Relaxed structures: SrHfO3/SrZr0.75Sn0.25O3 on KTa0.75Sb0.25O3(001)

Each layer is strained to the substrate's lattice, and an alloy is one ordered cell. In a superlattice, the layers' middles were held while the interfaces relaxed.

Bulk SrHfO3, strained in its (001) plane, started from a⁻a⁻c⁺ tilts (SrHfO3), relaxed in r2SCAN:
{"group": "Pnma", "cell": {"a": 5.634, "b": 8.326, "c": 5.634}, "sites": [["Hf", "4a", 0, 0, 0], ["O", "4c", 0.0122, 0.25, 0.055], ["O", "8d", 0.2, 0.0289, 0.7], ["Sr", "4c", 0.025, 0.75, 0.4973]]}

Bulk SrHfO3, strained in its (001) plane, started from a⁻a⁻c⁻ tilts (SrHfO3), relaxed in r2SCAN:
{"group": "C2/c", "cell": {"a": 10.096, "b": 5.634, "c": 5.634, "beta": 123.92}, "sites": [["Hf", "4d", 0.25, 0.25, 0.5], ["O", "4e", 0, 0.2504, 0.25], ["O", "8f", 0.2498, 0.0609, 0.189], ["Sr", "4e", 0, 0.2501, 0.75]]}

Bulk SrZr0.75Sn0.25O3, strained in its (001) plane, started from a⁻a⁻c⁺ tilts (SrZr0.75Sn0.25O3), relaxed in r2SCAN:
{"group": "P-1", "cell": {"a": 5.634, "b": 5.634, "c": 8.366, "alpha": 90.0, "beta": 90.07, "gamma": 90.0}, "sites": [["O", "2i", 0.013, 0.0563, 0.7496], ["O", "2i", 0.1934, 0.6934, 0.9709], ["O", "2i", 0.2075, 0.7032, 0.5298], ["O", "2i", 0.2962, 0.2078, 0.4693], ["O", "2i", 0.3067, 0.1934, 0.0293], ["O", "2i", 0.488, 0.5564, 0.2514], ["Sn", "1h", 0.5, 0.5, 0.5], ["Sr", "2i", 0.0267, 0.4974, 0.2523], ["Sr", "2i", 0.4744, 0.9966, 0.7481], ["Zr", "1a", 0, 0, 0], ["Zr", "1b", 0, 0, 0.5], ["Zr", "1e", 0.5, 0.5, 0]]}

Bulk SrZr0.75Sn0.25O3, strained in its (001) plane, started from a⁻a⁻c⁻ tilts (SrZr0.75Sn0.25O3), relaxed in r2SCAN:
{"group": "P-1", "cell": {"a": 5.634, "b": 5.634, "c": 8.416, "alpha": 90.01, "beta": 90.08, "gamma": 90.0}, "sites": [["O", "2i", 0.0003, 0.0116, 0.2502], ["O", "2i", 0.1841, 0.684, 0.0046], ["O", "2i", 0.1955, 0.3087, 0.5049], ["O", "2i", 0.3087, 0.8045, 0.4951], ["O", "2i", 0.316, 0.1841, 0.9952], ["O", "2i", 0.4998, 0.4887, 0.2514], ["Sn", "1h", 0.5, 0.5, 0.5], ["Sr", "2i", 0.0003, 0.4973, 0.2516], ["Sr", "2i", 0.4999, 0.0024, 0.2517], ["Zr", "1a", 0, 0, 0], ["Zr", "1b", 0, 0, 0.5], ["Zr", "1e", 0.5, 0.5, 0]]}

A superlattice of the two layers (11 Hf, 72 O, 3 Sn, 24 Sr and 10 Zr atoms), relaxed in r2SCAN:
120
Lattice="5.634 0 0 0 5.634 0 -0.0057 -0.0367 50.3915" pbc="T T T"
Hf 5.633 0.002 -0.004
O 3.871 1.046 0.011
O 4.59 3.873 0.014
O 0.026 0.006 2.092
Sr 2.811 -0.002 2.094
Sr 0.007 2.814 2.095
O 2.79 2.819 2.095
Hf 0.002 0 4.189
O 1.753 1.064 4.2
O 4.566 1.749 4.18
Hf 2.815 2.817 4.19
O 1.064 3.881 4.199
O 3.885 4.566 4.179
Sr 2.82 -0.003 6.283
O 5.627 0.002 6.284
O 2.823 2.821 6.284
Sr 5.631 2.814 6.283
Hf 0 0 8.378
O 3.883 1.066 8.377
O 1.066 1.752 8.38
Hf 2.817 2.817 8.378
O 4.568 3.883 8.377
O 1.751 4.569 8.38
Sr 2.818 0.001 10.473
O 5.632 0.001 10.473
Sr -0.001 2.818 10.473
O 2.819 2.818 10.473
Hf 0 0.001 12.568
O 1.751 1.066 12.566
O 4.568 1.752 12.569
Hf 2.817 2.818 12.568
O 1.066 3.883 12.566
O 3.883 4.569 12.569
O 0.002 0.001 14.662
Sr 2.816 0.001 14.662
Sr 0.001 2.818 14.662
O 2.815 2.818 14.662
Hf 0.001 0.001 16.755
O 3.883 1.067 16.758
O 1.064 1.753 16.752
Hf 2.816 2.818 16.756
O 4.567 3.884 16.759
O 1.752 4.57 16.753
O 0.013 -0.001 18.848
Sr 2.813 0.004 18.848
Sr 0.005 2.821 18.848
O 2.802 2.814 18.85
Hf -0.001 0.001 20.94
O 4.568 1.753 20.929
Hf 2.818 2.818 20.944
O 3.88 4.57 20.927
O 1.748 1.068 20.958
O 1.066 3.885 20.955
Sr 2.825 0.003 23.036
O 5.599 -0.005 23.032
O 2.848 2.814 23.041
Sr 5.625 2.821 23.034
Zr 0.002 -0.001 25.144
O 1.035 1.78 25.123
O 1.781 4.597 25.125
O 3.855 1.038 25.176
Zr 2.815 2.816 25.157
O 4.594 3.854 25.176
O 0.051 -0.005 27.251
Sr 2.806 0 27.267
Sr 0.009 2.814 27.267
O 2.764 2.809 27.27
O 4.532 1.732 29.319
O 3.893 4.526 29.319
Zr -0.002 -0.008 29.354
O 1.737 1.094 29.393
Sn 2.816 2.809 29.358
O 1.1 3.887 29.392
Sr 2.829 -0.011 31.444
O 2.876 2.807 31.447
Sr 5.62 2.808 31.444
O 5.569 -0.014 31.456
O 1.035 1.767 33.52
O 1.778 4.583 33.521
Zr -0.002 -0.013 33.56
O 3.851 1.024 33.599
Zr 2.815 2.804 33.56
O 4.595 3.84 33.6
O 0.063 -0.015 35.666
Sr 2.799 -0.015 35.678
Sr 0.011 2.8 35.678
O 2.751 2.799 35.676
O 4.53 1.72 37.727
O 3.892 4.513 37.727
Zr -0.003 -0.019 37.768
O 1.736 1.082 37.81
Sn 2.814 2.798 37.768
O 1.098 3.876 37.809
Sr 2.829 -0.024 39.858
O 5.565 -0.024 39.87
O 2.877 2.796 39.861
Sr 5.617 2.795 39.858
O 1.033 1.755 41.938
O 1.776 4.572 41.94
Zr -0.004 -0.025 41.977
O 3.849 1.012 42.013
Zr 2.813 2.792 41.975
O 4.593 3.828 42.015
O 0.054 -0.023 44.084
Sr 2.8 -0.028 44.094
Sr 0.006 2.787 44.094
O 2.757 2.788 44.09
O 3.891 4.503 46.149
Zr -0.004 -0.031 46.188
O 1.736 1.069 46.218
O 4.528 1.708 46.152
Sn 2.811 2.786 46.18
O 1.094 3.863 46.215
O 5.583 -0.035 48.295
O 2.857 2.789 48.265
Sr 5.62 2.783 48.274
Sr 2.823 5.597 48.274
O 1.042 1.725 50.359
Zr 2.813 2.783 50.374
O 1.754 4.552 50.361
